Relaxed surfaces of AgMn2InTe4 (I-42m)

Miller indices refer to the conventional cell with roughly a = 6.5 Å, c = 12.8 Å. A slab's termination, or an adsorbate's site, needn't be the most stable one. Unless it was free, the lattice is the bulk crystal's, which may come from another functional.

A (101) slab (6 Ag, 6 In, 12 Mn and 24 Te atoms), relaxed in r2SCAN+rVV10 with the first 26 atoms held:
48
Lattice="7.7386 0 0 -2.4729 11.6306 0 0 0 31.4754" pbc="T T F"
Mn 3.869 5.255 11.469
Mn -1.236 11.071 11.469
Te 0.005 1.739 12.218
Te 2.638 7.554 12.218
Ag 5.106 1.192 12.892
Ag 0 7.007 12.892
Te 3.777 3.535 13.565
Te -1.329 9.351 13.565
Mn 1.236 2.944 14.315
Mn 3.869 8.759 14.315
Te 0.021 5.257 15.047
Te 2.653 11.072 15.047
In 5.106 4.696 15.738
In 0 10.511 15.738
Te 1.144 1.244 16.428
Te 3.777 7.06 16.428
Mn 6.342 0.632 17.161
Mn 1.236 6.448 17.161
Te 5.111 2.931 17.91
Te 0.005 8.746 17.91
Ag 2.473 2.384 18.584
Ag 5.106 8.199 18.584
Te 1.144 4.727 19.257
Te 3.777 10.543 19.257
Mn 6.342 4.136 20.007
Mn 1.236 9.951 20.007
Te 1.514 8.125 7.638
Te 6.455 2.756 7.738
Ag 7.297 0.381 8.386
Mn -0.611 7.666 9.048
Te 2.737 4.248 9.224
Mn 4.408 2.165 9.386
Te 5.345 9.676 9.434
In 2.597 9.138 9.91
In 0.185 3.491 10.016
Te 1.341 11.566 10.738
Te 6.444 5.775 10.796
Te 2.465 0.593 20.707
Te 4.949 6.402 20.71
In 7.484 0.263 21.427
In 2.328 5.696 21.589
Te 0.916 8.131 22.031
Mn 3.722 2.439 22.202
Te 6.386 2.664 22.269
Mn 5.957 8.292 22.267
Ag 2.973 9.391 23.048
Te 2.406 4.096 23.755
Te 5.28 10.357 23.79

A (111) slab (5 Ag, 5 In, 10 Mn and 20 Te atoms), relaxed in r2SCAN+rVV10 with the first 16 atoms held:
40
Lattice="9.0277 0 0 -4.5138 13.3574 0 0 0 24.4804" pbc="T T F"
Te 2.243 5.901 10.355
Te 6.784 5.901 10.355
Ag 0 7.441 10.908
In 4.514 7.441 10.908
Te 4.514 2.307 11.448
Te 0 2.298 11.474
Mn 2.257 3.721 11.97
Mn 6.771 3.721 11.97
Te -2.27 11.817 12.479
Te 2.27 11.817 12.479
Ag 0 0 13.032
In 4.514 0 13.032
Te 0 8.223 13.572
Te 4.514 8.214 13.598
Mn -2.257 9.637 14.094
Mn 2.257 9.637 14.094
Te 4.513 3.956 6.923
Te -0.001 3.633 7.367
Te -2.097 13.262 8.248
Te 2.093 13.261 8.248
In -0.003 1.106 8.548
Mn 2.439 3.876 8.508
Mn 6.586 3.875 8.509
Ag 4.512 1.743 8.608
Te -0.001 9.594 9.224
Te 4.514 9.682 9.277
Mn -2.178 11.033 9.772
Mn 2.178 11.031 9.772
In -0.001 5.492 13.07
Ag 4.513 5.454 13.853
Mn 2.058 1.678 14.273
Mn 6.965 1.676 14.277
Te 2.133 4.365 14.62
Te 6.893 4.364 14.621
Te 4.512 1.107 15.59
Te 0 0.95 15.909
Ag -0.001 11.771 16.145
In 4.513 11.549 16.228
Te -2.196 10.222 16.725
Te 2.193 10.222 16.725
